Relaxed structures: P4/nmm ZrSiS(001) on P-3m1 Ge2As2Te5(0001)

6 cells of ZrSiS(001) on 5 of Ge2As2Te5(0001), with [010] along [1-100]; the film is strained by +0.5% and −3.3% in the plane and +1.5% along its normal. The learned potential PET-MAD placed the film on the substrate, for up to three pairs of terminations. DFT then relaxed up to 6 Å on each side of the interface, with the rest of the substrate held and the rest of the film rigid, and the same atoms of each slab alone.

The interface (20 As, 20 Ge, 24 S, 24 Si, 50 Te and 24 Zr atoms), relaxed in r2SCAN+rVV10:
162
Lattice="0 7.1205 0 -10.2775 -3.5602 0 0 0 61.44" pbc="T T F"
Te -8.221 -2.373 6.606
Te -10.276 1.187 6.606
Te -6.165 1.187 6.606
Te -2.054 1.187 6.606
Te -4.11 4.747 6.606
As -8.221 0.002 8.17
As -4.11 0.002 8.17
As 0.001 0.002 8.17
As -6.166 3.562 8.17
As -2.055 3.562 8.17
Te -10.273 -1.186 9.996
Te -6.162 -1.185 9.996
Te -8.218 2.375 9.996
Te -4.107 2.375 9.996
Te -2.051 5.935 9.996
Ge -8.222 -2.373 11.694
Ge -6.167 1.187 11.694
Ge -2.055 1.187 11.694
Ge -4.111 4.747 11.694
Ge 0 4.747 11.694
Te -8.222 0 13.468
Te -4.111 0 13.468
Te 0 0 13.468
Te -6.167 3.56 13.468
Te -2.055 3.56 13.468
Ge -6.167 -1.187 15.241
Ge -8.222 2.373 15.241
Ge -4.111 2.373 15.241
Ge 0 2.373 15.241
Ge -2.055 5.934 15.241
Te -8.222 -2.373 16.943
Te -6.167 1.187 16.943
Te -2.055 1.187 16.943
Te -4.111 4.747 16.943
Te 0 4.747 16.943
As -8.222 0 18.809
As -4.111 0 18.809
As 0 0 18.809
As -6.167 3.56 18.809
As -2.055 3.56 18.809
Te -6.167 -1.187 20.343
Te -8.222 2.373 20.343
Te -4.111 2.373 20.343
Te 0 2.373 20.343
Te -2.055 5.934 20.343
Te -8.222 -2.373 23.478
Te -6.167 1.187 23.478
Te -2.055 1.187 23.478
Te -4.111 4.747 23.478
Te 0 4.747 23.478
As -8.222 0 25.012
As -4.111 0 25.012
As 0 0 25.012
As -6.167 3.56 25.012
As -2.055 3.56 25.012
Te -6.167 -1.187 26.878
Te -8.222 2.373 26.878
Te -4.111 2.373 26.878
Te 0 2.373 26.878
Te -2.055 5.934 26.878
Ge -8.222 -2.373 28.58
Ge -6.167 1.187 28.58
Ge -2.055 1.187 28.58
Ge -4.111 4.747 28.58
Ge 0 4.747 28.58
Te -8.222 0 30.353
Te -4.111 0 30.353
Te 0 0 30.353
Te -6.167 3.56 30.353
Te -2.055 3.56 30.353
Ge -6.167 -1.187 32.127
Ge -8.222 2.373 32.127
Ge -4.111 2.373 32.127
Ge 0 2.373 32.127
Ge -2.055 5.934 32.127
Te -8.224 -2.362 33.813
Te -6.168 1.165 33.849
Te -2.055 1.185 33.824
Te -4.116 4.747 33.822
Te -0.004 4.726 33.849
As -8.226 0.044 35.664
As -4.145 0.039 35.681
As -0.022 0.032 35.713
As -6.156 3.592 35.714
As -2.032 3.599 35.684
Te -6.136 -1.196 37.211
Te -8.222 2.382 37.237
Te -4.163 2.37 37.233
Te -0.038 2.365 37.21
Te -2.01 5.929 37.231
S -9.911 -2.982 40.338
S -9.911 0.582 40.336
S -6.488 0.582 40.336
S -3.061 0.581 40.333
S -6.488 4.138 40.338
S -3.061 4.141 40.333
Zr -8.2 -1.2 41.324
Zr -4.771 -1.199 41.319
Zr -8.199 2.361 41.315
Zr -4.776 2.361 41.314
Zr -1.35 2.361 41.319
Zr -1.345 5.921 41.315
Si -9.913 -1.199 43.508
Si -6.486 -1.199 43.508
Si -8.2 0.582 43.489
Si -4.774 0.581 43.488
Si -1.348 0.58 43.488
Si -9.912 2.361 43.505
Si -6.487 2.361 43.505
Si -3.061 2.361 43.505
Si -8.2 4.139 43.489
Si -4.774 4.14 43.488
Si -1.348 4.141 43.488
Si -3.061 5.921 43.505
Zr -9.913 -2.98 45.692
Zr -9.913 0.581 45.692
Zr -6.487 0.581 45.692
Zr -3.061 0.581 45.692
Zr -6.487 4.141 45.692
Zr -3.061 4.141 45.692
S -8.2 -1.199 46.604
S -4.774 -1.199 46.604
S -8.2 2.361 46.604
S -4.774 2.361 46.604
S -1.348 2.361 46.604
S -1.348 5.921 46.604
S -9.912 -2.979 48.626
S -9.912 0.581 48.626
S -6.486 0.581 48.626
S -3.06 0.581 48.626
S -6.486 4.141 48.626
S -3.06 4.142 48.626
Zr -8.199 -1.199 49.538
Zr -4.773 -1.199 49.538
Zr -8.199 2.361 49.538
Zr -4.773 2.361 49.538
Zr -1.347 2.361 49.538
Zr -1.347 5.922 49.538
Si -9.915 -1.198 51.718
Si -6.489 -1.198 51.718
Si -8.201 0.581 51.7
Si -4.776 0.581 51.7
Si -1.35 0.581 51.7
Si -9.915 2.362 51.718
Si -6.489 2.362 51.718
Si -3.063 2.362 51.718
Si -8.201 4.142 51.7
Si -4.776 4.142 51.7
Si -1.35 4.142 51.7
Si -3.063 5.922 51.718
Zr -9.915 -2.977 53.881
Zr -9.915 0.583 53.881
Zr -6.489 0.583 53.881
Zr -3.063 0.583 53.881
Zr -6.489 4.143 53.881
Zr -3.063 4.143 53.881
S -8.202 -1.197 54.862
S -4.777 -1.197 54.862
S -8.202 2.363 54.862
S -4.777 2.363 54.862
S -1.351 2.363 54.862
S -1.351 5.923 54.862

The strained slab of P4/nmm ZrSiS(001) alone (24 S, 24 Si and 24 Zr atoms), relaxed in r2SCAN+rVV10:
72
Lattice="0 7.1205 0 -10.2775 -3.5602 0 0 0 28" pbc="T T F"
S -9.911 -2.98 6.75
S -6.486 0.58 6.748
S -3.06 0.58 6.749
S -6.486 4.141 6.749
S -3.061 4.14 6.75
S -9.912 0.581 6.751
Zr -8.198 -1.199 7.733
Zr -4.773 -1.199 7.733
Zr -8.198 2.361 7.733
Zr -4.773 2.361 7.733
Zr -1.347 2.361 7.733
Zr -1.347 5.921 7.733
Si -9.913 -1.2 9.916
Si -6.488 -1.2 9.918
Si -8.201 0.581 9.899
Si -4.774 0.581 9.9
Si -1.348 0.582 9.9
Si -9.913 2.36 9.917
Si -6.487 2.36 9.918
Si -3.061 2.36 9.917
Si -8.2 4.141 9.9
Si -4.774 4.141 9.9
Si -1.348 4.141 9.899
Si -3.062 5.92 9.917
Zr -9.912 -2.98 12.082
Zr -9.912 0.58 12.082
Zr -6.486 0.58 12.082
Zr -3.06 0.58 12.082
Zr -6.486 4.14 12.082
Zr -3.06 4.14 12.082
S -8.199 -1.2 12.994
S -4.773 -1.2 12.994
S -8.199 2.36 12.994
S -4.773 2.36 12.994
S -1.347 2.36 12.994
S -1.347 5.92 12.994
S -9.911 -2.98 15.016
S -9.911 0.581 15.016
S -6.485 0.581 15.016
S -3.059 0.581 15.016
S -6.485 4.141 15.016
S -3.059 4.141 15.016
Zr -8.198 -1.199 15.928
Zr -4.772 -1.199 15.928
Zr -8.198 2.361 15.928
Zr -4.772 2.361 15.928
Zr -1.346 2.361 15.928
Zr -1.346 5.921 15.928
Si -9.914 -1.199 18.108
Si -6.488 -1.199 18.108
Si -8.2 0.581 18.09
Si -4.774 0.581 18.09
Si -1.349 0.581 18.09
Si -9.914 2.361 18.108
Si -6.488 2.361 18.108
Si -3.062 2.361 18.108
Si -8.2 4.141 18.09
Si -4.774 4.141 18.09
Si -1.349 4.141 18.09
Si -3.062 5.922 18.108
Zr -9.914 -2.978 20.271
Zr -9.914 0.582 20.271
Zr -6.488 0.582 20.271
Zr -3.062 0.582 20.271
Zr -6.488 4.143 20.271
Zr -3.062 4.143 20.271
S -8.201 -1.198 21.252
S -4.775 -1.198 21.252
S -8.201 2.363 21.252
S -4.775 2.363 21.252
S -1.35 2.362 21.252
S -1.35 5.923 21.252
